Relaxed surfaces of RuPb2Hf2 (I4/mmm)

Miller indices refer to the conventional cell with roughly a = 3.3 Å, c = 19.2 Å. A slab's termination, or an adsorbate's site, needn't be the most stable one. Unless it was free, the lattice is the bulk crystal's, which may come from another functional.

A (001) slab (2 Hf, 2 Pb and 1 Ru atoms), relaxed in r2SCAN:
5
Lattice="3.2417 0 0 0 3.2417 0 0 0 22.8847" pbc="T T F"
Pb 0 0 7.46
Hf 1.621 1.621 9.849
Ru 0 0 11.442
Hf 1.621 1.621 13.035
Pb 0 0 15.425
